Relaxed crystal structures

MnGa4O8 (C2/m), relaxed in r2SCAN+U:
{"group": "C2/m", "cell": {"a": 12.177, "b": 2.999, "c": 9.389, "beta": 124.57}, "sites": [["Mn", "2a", 0, 0, 0], ["Ga", "4i", 0.2415, 0, 0.6396], ["Ga", "4i", 0.4647, 0, 0.2836], ["O", "4i", 0.1104, 0, 0.6968], ["O", "4i", 0.1601, 0, 0.2185], ["O", "4i", 0.3543, 0, 0.5368], ["O", "4i", 0.4399, 0, 0.0701]]}

Ac2MnPdO6 (C2/m), relaxed in r2SCAN+U:
{"group": "C2/m", "cell": {"a": 9.874, "b": 5.657, "c": 5.766, "beta": 125.7}, "sites": [["Mn", "2a", 0, 0, 0], ["Pd", "2d", 0, 0.5, 0.5], ["Ac", "4i", 0.2497, 0, 0.7455], ["O", "4i", 0.2493, 0, 0.1838], ["O", "8j", 0.0359, 0.2491, 0.2845]]}

La2MnFeO6 (P21/c), relaxed in r2SCAN+U:
{"group": "P2_1/c", "cell": {"a": 5.49, "b": 5.497, "c": 9.736, "beta": 123.44}, "sites": [["La", "4e", 0.2404, 0.0299, 0.7483], ["Mn", "2a", 0, 0, 0], ["Fe", "2d", 0.5, 0, 0.5], ["O", "4e", 0.171, 0.2224, 0.4586], ["O", "4e", 0.2322, 0.7132, 0.4565], ["O", "4e", 0.341, 0.0146, 0.262]]}

Ac2CoMnO6 (P63mc), relaxed in r2SCAN+U:
{"group": "P6_3mc", "cell": {"a": 5.557, "c": 9.366}, "sites": [["Ac", "2a", 0, 0, 0], ["Ac", "2b", "1/3", "2/3", 0.2595], ["Co", "2b", "1/3", "2/3", 0.6285], ["Mn", "2b", "1/3", "2/3", 0.8972], ["O", "6c", 0.1712, 0.8288, 0.7774], ["O", "6c", 0.4936, 0.5064, 1.0127]]}

Ac2NiMnO6 (P4/mmm), relaxed in r2SCAN+U:
{"group": "P4/mmm", "cell": {"a": 3.924, "c": 7.898}, "sites": [["Ac", "2h", 0.5, 0.5, 0.2417], ["Ni", "1a", 0, 0, 0], ["Mn", "1b", 0, 0, 0.5], ["O", "2f", 0, 0.5, 0], ["O", "2e", 0, 0.5, 0.5], ["O", "2g", 0, 0, 0.2599]]}
